Relaxed structures: Fm-3m ZrN(100) on Fm-3m Au(111)

11 cells of ZrN(100) on 16 of Au(111), with [012] along [3-41]; the film is strained by +2.4% and −0.9% in the plane and +0.0% along its normal. The learned potential PET-MAD placed the film on the substrate, for up to three pairs of terminations. DFT then relaxed up to 6 Å on each side of the interface, with the rest of the substrate held and the rest of the film rigid, and the same atoms of each slab alone.

The interface (80 Au, 66 N and 66 Zr atoms), relaxed in r2SCAN+rVV10:
212
Lattice="-2.9074 10.0714 0 -11.6294 0 0 0 0 38.4" pbc="T T F"
Au -11.628 1.676 7.249
Au -8.721 1.676 7.249
Au -5.813 1.676 7.249
Au -2.906 1.676 7.249
Au -10.174 4.194 7.249
Au -7.267 4.194 7.249
Au -4.359 4.194 7.249
Au -1.452 4.194 7.249
Au -11.628 6.712 7.249
Au -8.721 6.712 7.249
Au -5.813 6.712 7.249
Au -2.906 6.712 7.249
Au -13.082 9.229 7.249
Au -10.174 9.229 7.249
Au -7.267 9.229 7.249
Au -4.359 9.229 7.249
Au -10.176 2.514 9.677
Au -7.268 2.514 9.677
Au -4.361 2.514 9.677
Au -1.454 2.514 9.677
Au -11.629 5.032 9.677
Au -8.722 5.032 9.677
Au -5.814 5.032 9.677
Au -2.907 5.032 9.677
Au -13.083 7.55 9.677
Au -10.176 7.55 9.677
Au -7.268 7.55 9.677
Au -4.361 7.55 9.677
Au -11.629 10.067 9.677
Au -8.722 10.067 9.677
Au -5.814 10.067 9.677
Au -2.907 10.067 9.677
Au -10.176 0.839 12.048
Au -7.268 0.839 12.048
Au -4.361 0.839 12.048
Au -1.454 0.839 12.048
Au -11.629 3.357 12.048
Au -8.722 3.357 12.048
Au -5.815 3.357 12.048
Au -2.907 3.357 12.048
Au -13.083 5.875 12.048
Au -10.176 5.875 12.048
Au -7.268 5.875 12.048
Au -4.361 5.875 12.048
Au -11.629 8.393 12.048
Au -8.722 8.393 12.048
Au -5.815 8.393 12.048
Au -2.907 8.393 12.048
Au -11.646 1.662 14.412
Au -8.706 1.687 14.395
Au -5.809 1.689 14.419
Au -2.911 1.654 14.425
Au -10.174 4.204 14.389
Au -7.262 4.202 14.413
Au -4.366 4.189 14.428
Au -1.46 4.16 14.416
Au -11.636 6.723 14.386
Au -8.709 6.716 14.4
Au -5.811 6.719 14.428
Au -2.904 6.672 14.415
Au -13.096 9.237 14.395
Au -10.155 9.237 14.396
Au -7.261 9.242 14.422
Au -4.358 9.194 14.42
Au -10.186 2.502 16.77
Au -11.643 5.023 16.787
Au -13.088 7.539 16.824
Au -10.175 7.555 16.805
Au -11.62 10.064 16.775
Au -5.813 0.071 16.886
Au -1.48 2.403 16.923
Au -4.379 2.504 16.894
Au -7.262 2.575 16.895
Au -2.878 4.899 16.916
Au -8.729 5.061 16.856
Au -5.859 5.08 16.884
Au -4.298 7.417 16.914
Au -7.305 7.615 16.875
Au -5.786 9.972 16.906
Au -2.929 10.014 16.883
Zr -1.379 0.573 19.515
Zr -5.845 1.522 19.512
Zr -3.214 3.308 19.525
Zr -7.677 4.235 19.507
Zr -5.059 6.074 19.539
Zr -9.523 6.947 19.53
Zr -2.446 7.919 19.526
Zr -6.913 8.847 19.531
Zr -10.344 2.401 19.571
Zr -12.216 5.172 19.558
Zr -11.384 9.694 19.559
N -10.736 0.115 19.722
N -3.612 1.041 19.745
N -8.101 1.944 19.728
N -0.955 2.869 19.72
N -5.454 3.783 19.745
N -9.946 4.69 19.731
N -2.811 5.621 19.726
N -7.306 6.523 19.736
N -11.796 7.437 19.729
N -4.67 8.368 19.738
N -9.159 9.267 19.727
N -1.361 0.577 21.806
N -5.853 1.492 21.808
N -10.344 2.405 21.82
N -3.209 3.323 21.807
N -7.7 4.236 21.808
N -12.195 5.152 21.815
N -5.06 6.071 21.81
N -9.551 6.982 21.811
N -2.418 7.901 21.808
N -6.911 8.818 21.809
N -11.402 9.729 21.817
Zr -10.748 0.113 21.912
Zr -3.607 1.036 21.913
Zr -8.091 1.949 21.908
Zr -0.969 2.861 21.913
Zr -5.455 3.782 21.912
Zr -9.943 4.695 21.91
Zr -2.817 5.612 21.914
Zr -7.304 6.528 21.911
Zr -11.8 7.439 21.912
Zr -4.666 8.361 21.914
Zr -9.151 9.273 21.909
N -10.742 0.117 24.188
Zr -1.359 0.575 24.188
N -3.606 1.033 24.188
Zr -5.852 1.491 24.188
N -8.099 1.948 24.188
Zr -10.345 2.406 24.188
N -0.963 2.864 24.188
Zr -3.209 3.322 24.188
N -5.456 3.78 24.188
Zr -7.702 4.237 24.188
N -9.949 4.695 24.188
Zr -12.196 5.153 24.188
N -2.813 5.611 24.188
Zr -5.059 6.069 24.188
N -7.306 6.526 24.188
Zr -9.553 6.984 24.188
N -11.799 7.442 24.188
Zr -2.416 7.9 24.188
N -4.663 8.358 24.188
Zr -6.91 8.815 24.188
N -9.156 9.273 24.188
Zr -11.403 9.731 24.188
Zr -10.742 0.117 26.477
N -1.359 0.575 26.477
Zr -3.606 1.033 26.477
N -5.852 1.491 26.477
Zr -8.099 1.948 26.477
N -10.345 2.406 26.477
Zr -0.963 2.864 26.477
N -3.209 3.322 26.477
Zr -5.456 3.78 26.477
N -7.702 4.237 26.477
Zr -9.949 4.695 26.477
N -12.196 5.153 26.477
Zr -2.813 5.611 26.477
N -5.059 6.069 26.477
Zr -7.306 6.526 26.477
N -9.553 6.984 26.477
Zr -11.799 7.442 26.477
N -2.416 7.9 26.477
Zr -4.663 8.358 26.477
N -6.91 8.815 26.477
Zr -9.156 9.273 26.477
N -11.403 9.731 26.477
Zr -1.36 0.574 28.748
Zr -5.853 1.49 28.748
Zr -10.346 2.405 28.748
Zr -3.21 3.321 28.748
Zr -7.703 4.237 28.748
Zr -12.197 5.152 28.748
Zr -5.06 6.068 28.748
Zr -9.553 6.983 28.748
Zr -2.417 7.899 28.748
Zr -6.91 8.814 28.748
Zr -11.404 9.73 28.748
N -10.742 0.116 28.781
N -3.605 1.032 28.781
N -8.099 1.947 28.781
N -0.962 2.863 28.781
N -5.456 3.779 28.781
N -9.949 4.694 28.781
N -2.812 5.61 28.781
N -7.306 6.525 28.781
N -11.799 7.441 28.781
N -4.663 8.356 28.781
N -9.156 9.272 28.781
Zr -10.742 0.118 30.926
Zr -3.606 1.033 30.926
Zr -8.099 1.949 30.926
Zr -0.963 2.864 30.926
Zr -5.456 3.78 30.926
Zr -9.949 4.695 30.926
Zr -2.813 5.611 30.926
Zr -7.306 6.527 30.926
Zr -11.799 7.442 30.926
Zr -4.663 8.358 30.926
Zr -9.156 9.273 30.926
N -1.358 0.575 31.119
N -5.851 1.49 31.119
N -10.344 2.406 31.119
N -3.208 3.322 31.119
N -7.701 4.237 31.119
N -12.194 5.153 31.119
N -5.058 6.068 31.119
N -9.551 6.984 31.119
N -2.415 7.9 31.119
N -6.908 8.815 31.119
N -11.401 9.731 31.119

The strained slab of Fm-3m ZrN(100) alone (66 N and 66 Zr atoms), relaxed in r2SCAN+rVV10:
132
Lattice="-2.9074 10.0714 0 -11.6294 0 0 0 0 25.6" pbc="T T F"
N -10.749 0.104 7.058
N -3.613 1.02 7.058
N -8.106 1.935 7.058
N -0.97 2.851 7.058
N -5.463 3.766 7.058
N -9.956 4.682 7.058
N -2.82 5.597 7.058
N -7.313 6.513 7.058
N -11.806 7.428 7.058
N -4.67 8.344 7.057
N -9.163 9.259 7.058
Zr -1.366 0.562 7.224
Zr -5.859 1.478 7.224
Zr -10.352 2.393 7.224
Zr -3.216 3.309 7.224
Zr -7.709 4.224 7.225
Zr -12.203 5.14 7.224
Zr -5.066 6.056 7.225
Zr -9.559 6.971 7.224
Zr -2.423 7.887 7.225
Zr -6.916 8.802 7.224
Zr -11.41 9.718 7.225
Zr -10.749 0.104 9.402
N -1.366 0.562 9.368
Zr -3.612 1.02 9.402
N -5.859 1.478 9.368
Zr -8.106 1.935 9.402
N -10.352 2.393 9.368
Zr -0.97 2.851 9.402
N -3.216 3.309 9.368
Zr -5.463 3.767 9.402
N -7.709 4.225 9.368
Zr -9.956 4.683 9.402
N -12.202 5.14 9.368
Zr -2.82 5.598 9.402
N -5.066 6.056 9.368
Zr -7.313 6.514 9.402
N -9.559 6.971 9.368
Zr -11.806 7.429 9.402
N -2.423 7.887 9.368
Zr -4.67 8.345 9.402
N -6.916 8.803 9.368
Zr -9.163 9.26 9.402
N -11.409 9.718 9.368
N -10.749 0.104 11.656
Zr -1.366 0.562 11.656
N -3.612 1.02 11.656
Zr -5.859 1.478 11.656
N -8.105 1.936 11.656
Zr -10.352 2.393 11.656
N -0.969 2.851 11.656
Zr -3.216 3.309 11.656
N -5.463 3.767 11.656
Zr -7.709 4.224 11.656
N -9.956 4.682 11.656
Zr -12.202 5.14 11.656
N -2.819 5.598 11.656
Zr -5.066 6.056 11.656
N -7.313 6.513 11.656
Zr -9.559 6.971 11.656
N -11.806 7.429 11.656
Zr -2.423 7.887 11.656
N -4.67 8.345 11.656
Zr -6.916 8.802 11.656
N -9.163 9.26 11.656
Zr -11.409 9.718 11.656
Zr -10.749 0.104 13.945
N -1.366 0.562 13.945
Zr -3.612 1.02 13.945
N -5.859 1.478 13.945
Zr -8.105 1.936 13.945
N -10.352 2.393 13.945
Zr -0.969 2.851 13.945
N -3.216 3.309 13.945
Zr -5.463 3.767 13.945
N -7.709 4.224 13.945
Zr -9.956 4.682 13.945
N -12.202 5.14 13.945
Zr -2.819 5.598 13.945
N -5.066 6.056 13.945
Zr -7.313 6.513 13.945
N -9.559 6.971 13.945
Zr -11.806 7.429 13.945
N -2.423 7.887 13.945
Zr -4.67 8.345 13.945
N -6.916 8.802 13.945
Zr -9.163 9.26 13.945
N -11.409 9.718 13.945
N -10.748 0.103 16.249
Zr -1.367 0.561 16.216
N -3.612 1.019 16.249
Zr -5.86 1.477 16.216
N -8.105 1.934 16.249
Zr -10.353 2.392 16.216
N -0.969 2.85 16.249
Zr -3.217 3.308 16.216
N -5.462 3.765 16.249
Zr -7.71 4.223 16.216
N -9.955 4.681 16.249
Zr -12.203 5.139 16.216
N -2.819 5.597 16.249
Zr -5.067 6.055 16.216
N -7.312 6.512 16.249
Zr -9.56 6.97 16.216
N -11.806 7.428 16.249
Zr -2.424 7.886 16.216
N -4.669 8.343 16.249
Zr -6.917 8.801 16.216
N -9.162 9.259 16.249
Zr -11.41 9.717 16.216
Zr -10.748 0.105 18.394
Zr -3.612 1.02 18.394
Zr -8.105 1.936 18.394
Zr -0.969 2.851 18.394
Zr -5.462 3.767 18.394
Zr -9.956 4.682 18.394
Zr -2.819 5.598 18.394
Zr -7.312 6.514 18.394
Zr -11.806 7.429 18.394
Zr -4.669 8.345 18.394
Zr -9.162 9.26 18.394
N -1.364 0.562 18.587
N -5.858 1.478 18.587
N -10.351 2.393 18.587
N -3.214 3.309 18.587
N -7.708 4.224 18.587
N -12.201 5.14 18.587
N -5.065 6.055 18.587
N -9.558 6.971 18.587
N -2.422 7.887 18.587
N -6.915 8.802 18.587
N -11.408 9.718 18.587
